Relaxed crystal structures

MgCdS2 (P-4m2), relaxed in HSE06:
{"group": "P-4m2", "cell": {"a": 4.089, "c": 5.744}, "sites": [["Mg", "1a", 0, 0, 0], ["Cd", "1c", 0.5, 0.5, 0.5], ["S", "2g", 0, 0.5, 0.2369]]}

LiSbS2 (Pnma), relaxed in HSE06:
{"group": "Pnma", "cell": {"a": 5.975, "b": 3.869, "c": 15.349}, "sites": [["Li", "4c", 0.7366, 0.75, 0.1742], ["Sb", "4c", 0.236, 0.25, 0.0624], ["S", "4c", 0.6344, 0.25, 0.0859], ["S", "4c", 0.1536, 0.75, 0.1676]]}

InAlS2 (C2/c), relaxed in HSE06:
{"group": "C2/c", "cell": {"a": 10.305, "b": 10.261, "c": 15.881, "beta": 98.22}, "sites": [["In", "8f", 0.4338, 0.2874, 0.1126], ["In", "8f", 0.2461, 0.1001, 0.3822], ["Al", "8f", 0.1031, 0.1966, 0.1681], ["Al", "8f", 0.1424, 0.4441, 0.3326], ["S", "4e", 0, 0.0623, 0.25], ["S", "4e", 0, 0.5721, 0.25], ["S", "8f", 0.2223, 0.0813, 0.0848], ["S", "8f", 0.2536, 0.3154, 0.2528], ["S", "8f", 0.0465, 0.3115, 0.4191]]}

LiGeS2 (Pbam), relaxed in HSE06:
{"group": "Pbam", "cell": {"a": 6.642, "b": 14.362, "c": 3.671}, "sites": [["Li", "4h", 0.4953, 0.1808, 0.5], ["Ge", "4g", 0.0477, 0.0832, 0], ["S", "4g", 0.3631, 0.1056, 0], ["S", "4h", 0.8881, 0.1501, 0.5]]}

LiSbS2 (R-3), relaxed in HSE06:
{"group": "R-3", "cell": {"a": 14.027, "c": 9.382}, "sites": [["Li", "18f", 0.3238, 0.0761, 0.49], ["Sb", "18f", 0.9504, 0.8277, 0.1803], ["S", "18f", 0.0463, 0.1744, 0.3118], ["S", "18f", 0.9145, 0.6745, 0.3291]]}

NaSbS2 (R-3), relaxed in HSE06:
{"group": "R-3", "cell": {"a": 14.451, "c": 10.195}, "sites": [["Na", "18f", 0.3003, 0.0724, 0.4891], ["Sb", "18f", 0.946, 0.8266, 0.1752], ["S", "18f", 0.0479, 0.1684, 0.2954], ["S", "18f", 0.9146, 0.6801, 0.3121]]}

NaAsS2 (R-3), relaxed in HSE06:
{"group": "R-3", "cell": {"a": 14.105, "c": 10.62}, "sites": [["Na", "18f", 0.3118, 0.072, 0.4849], ["As", "18f", 0.9544, 0.8352, 0.2025], ["S", "18f", 0.0432, 0.1603, 0.3018], ["S", "18f", 0.9182, 0.6927, 0.3176]]}

TlAsS2 (R-3), relaxed in HSE06:
{"group": "R-3", "cell": {"a": 14.378, "c": 12.413}, "sites": [["Tl", "18f", 0.2868, 0.0706, 0.5095], ["As", "18f", 0.9692, 0.8443, 0.1854], ["S", "18f", 0.0288, 0.1509, 0.2741], ["S", "18f", 0.9475, 0.7052, 0.2768]]}

BaSnS2 (R-3), relaxed in HSE06:
{"group": "R-3", "cell": {"a": 15.6, "c": 11.109}, "sites": [["Ba", "18f", 0.3075, 0.0849, 0.4864], ["Sn", "18f", 0.9559, 0.8395, 0.196], ["S", "18f", 0.0435, 0.1679, 0.3176], ["S", "18f", 0.9273, 0.6879, 0.3094]]}

KSbS2 (R-3), relaxed in HSE06:
{"group": "R-3", "cell": {"a": 15.104, "c": 11.485}, "sites": [["K", "18f", 0.292, 0.07, 0.4898], ["Sb", "18f", 0.9473, 0.8308, 0.1814], ["S", "18f", 0.047, 0.1604, 0.2853], ["S", "18f", 0.9168, 0.6898, 0.2981]]}

TlSbS2 (R-3), relaxed in r2SCAN:
{"group": "R-3", "cell": {"a": 14.491, "c": 11.444}, "sites": [["Tl", "18f", 0.2768, 0.0756, 0.4993], ["Sb", "18f", 0.9386, 0.8205, 0.1493], ["S", "18f", 0.0478, 0.1652, 0.2603], ["S", "18f", 0.9263, 0.6822, 0.2781]]}

NaSbS2 (R3), relaxed in r2SCAN:
{"group": "R3", "cell": {"a": 11.266, "c": 9.112}, "sites": [["Na", "9b", 1.0828, 0.6018, 0.155], ["Sb", "9b", 0.7679, 0.8178, 0.0836], ["S", "9b", 0.2253, 0.17, 0.2001], ["S", "9b", 0.5962, 0.7261, 0.2745]]}

NaSbS2 (P1), relaxed in r2SCAN:
{"group": "P1", "cell": {"a": 8.97, "b": 8.961, "c": 8.954, "alpha": 107.26, "beta": 107.05, "gamma": 107.3}, "sites": [["Na", "1a", 0.5, 0.5, 0.5], ["Na", "1a", 0.4187, 0.8047, 0.27], ["Na", "1a", 0.2586, 0.4195, 0.7902], ["Na", "1a", 0.1955, 0.7306, 0.5819], ["Na", "1a", 0.5766, 0.2065, 0.7215], ["Na", "1a", 0.7353, 0.5778, 0.2065], ["Sb", "1a", 0.1016, 0.0626, 0.345], ["Sb", "1a", 0.3396, 0.1098, 0.0508], ["Sb", "1a", 0.0494, 0.3546, 0.1083], ["Sb", "1a", 0.8865, 0.9507, 0.6497], ["Sb", "1a", 0.6467, 0.9065, 0.9531], ["Sb", "1a", 0.9393, 0.6549, 0.889], ["S", "1a", 0.3489, 0.4259, 0.1311], ["S", "1a", 0.1402, 0.3621, 0.4291], ["S", "1a", 0.4131, 0.1346, 0.348], ["S", "1a", 0.6438, 0.5772, 0.8665], ["S", "1a", 0.8618, 0.6524, 0.5803], ["S", "1a", 0.5709, 0.8678, 0.6502], ["S", "1a", 0.2157, 0.0739, 0.6307], ["S", "1a", 0.6235, 0.2164, 0.0596], ["S", "1a", 0.076, 0.6434, 0.23], ["S", "1a", 0.77, 0.9181, 0.3605], ["S", "1a", 0.358, 0.7797, 0.9284], ["S", "1a", 0.9277, 0.3691, 0.7868]]}

KSbS2 (P1), relaxed in r2SCAN:
{"group": "P1", "cell": {"a": 9.465, "b": 9.604, "c": 9.445, "alpha": 108.02, "beta": 102.92, "gamma": 107.41}, "sites": [["K", "1a", 0.5, 0.5, 0.5], ["K", "1a", 0.4146, 0.8036, 0.2751], ["K", "1a", 0.2347, 0.4324, 0.7984], ["K", "1a", 0.1894, 0.7375, 0.5843], ["K", "1a", 0.5614, 0.2266, 0.7155], ["K", "1a", 0.7281, 0.5859, 0.2104], ["Sb", "1a", 0.082, 0.0617, 0.3421], ["Sb", "1a", 0.327, 0.1069, 0.0498], ["Sb", "1a", 0.0598, 0.3536, 0.1411], ["Sb", "1a", 0.8717, 0.9845, 0.6533], ["Sb", "1a", 0.6306, 0.9221, 0.9469], ["Sb", "1a", 0.907, 0.6739, 0.8668], ["S", "1a", 0.3317, 0.4077, 0.1323], ["S", "1a", 0.1129, 0.3455, 0.4114], ["S", "1a", 0.3696, 0.1229, 0.3228], ["S", "1a", 0.6345, 0.618, 0.8738], ["S", "1a", 0.862, 0.7132, 0.6049], ["S", "1a", 0.5778, 0.8912, 0.6661], ["S", "1a", 0.1863, 0.0789, 0.6049], ["S", "1a", 0.5933, 0.211, 0.0556], ["S", "1a", 0.0666, 0.6139, 0.2168], ["S", "1a", 0.7773, 0.9514, 0.3853], ["S", "1a", 0.3641, 0.8075, 0.9378], ["S", "1a", 0.8926, 0.4179, 0.7365]]}

LiGeS2 (P-1), relaxed in HSE06:
{"group": "P-1", "cell": {"a": 6.794, "b": 8.355, "c": 10.491, "alpha": 96.7, "beta": 105.4, "gamma": 111.46}, "sites": [["Li", "1a", 0, 0, 0], ["Li", "1f", 0.5, 0, 0.5], ["Li", "2i", 0.1767, 0.6525, 0.1893], ["Li", "2i", 0.3001, 0.3172, 0.322], ["Ge", "2i", 0.1849, 0.6202, 0.5524], ["Ge", "2i", 0.2977, 0.7397, 0.8986], ["Ge", "2i", 0.4414, 0.984, 0.7987], ["S", "2i", 0.0368, 0.3231, 0.0939], ["S", "2i", 0.1468, 0.8769, 0.602], ["S", "2i", 0.2511, 0.9846, 0.2408], ["S", "2i", 0.3207, 0.5398, 0.7458], ["S", "2i", 0.406, 0.6577, 0.4328], ["S", "2i", 0.4562, 0.2423, 0.9011]]}

NaGeS2 (P-1), relaxed in r2SCAN:
{"group": "P-1", "cell": {"a": 6.96, "b": 9.159, "c": 10.737, "alpha": 97.86, "beta": 103.62, "gamma": 113.14}, "sites": [["Na", "1a", 0, 0, 0], ["Na", "1f", 0.5, 0, 0.5], ["Na", "2i", 0.1231, 0.6496, 0.1882], ["Na", "2i", 0.2804, 0.3139, 0.3259], ["Ge", "2i", 0.1818, 0.6167, 0.5576], ["Ge", "2i", 0.3045, 0.7494, 0.9049], ["Ge", "2i", 0.4327, 0.9708, 0.8006], ["S", "2i", 0.0209, 0.3198, 0.079], ["S", "2i", 0.1356, 0.8502, 0.6103], ["S", "2i", 0.2682, 0.9929, 0.2446], ["S", "2i", 0.3094, 0.5522, 0.752], ["S", "2i", 0.3965, 0.653, 0.4375], ["S", "2i", 0.4304, 0.2048, 0.9018]]}

NaSbS2 (P1), relaxed in HSE06:
{"group": "P1", "cell": {"a": 9.007, "b": 8.983, "c": 9, "alpha": 107.17, "beta": 106.92, "gamma": 107.14}, "sites": [["Na", "1a", 0.5, 0.5, 0.5], ["Na", "1a", 0.4169, 0.805, 0.2637], ["Na", "1a", 0.249, 0.4166, 0.7876], ["Na", "1a", 0.1938, 0.7358, 0.5831], ["Na", "1a", 0.5756, 0.207, 0.7253], ["Na", "1a", 0.7394, 0.5771, 0.206], ["Sb", "1a", 0.1063, 0.0627, 0.3446], ["Sb", "1a", 0.3366, 0.1124, 0.0478], ["Sb", "1a", 0.0486, 0.3546, 0.1137], ["Sb", "1a", 0.8787, 0.9495, 0.6489], ["Sb", "1a", 0.6449, 0.9026, 0.9535], ["Sb", "1a", 0.9387, 0.6557, 0.8873], ["S", "1a", 0.3422, 0.4199, 0.1281], ["S", "1a", 0.1417, 0.3599, 0.425], ["S", "1a", 0.4077, 0.1335, 0.342], ["S", "1a", 0.6471, 0.5835, 0.8684], ["S", "1a", 0.8616, 0.6557, 0.5862], ["S", "1a", 0.5748, 0.869, 0.6548], ["S", "1a", 0.2167, 0.077, 0.6276], ["S", "1a", 0.618, 0.2152, 0.0584], ["S", "1a", 0.0793, 0.6423, 0.2328], ["S", "1a", 0.7665, 0.9112, 0.3614], ["S", "1a", 0.3577, 0.7774, 0.9239], ["S", "1a", 0.9239, 0.3715, 0.79]]}
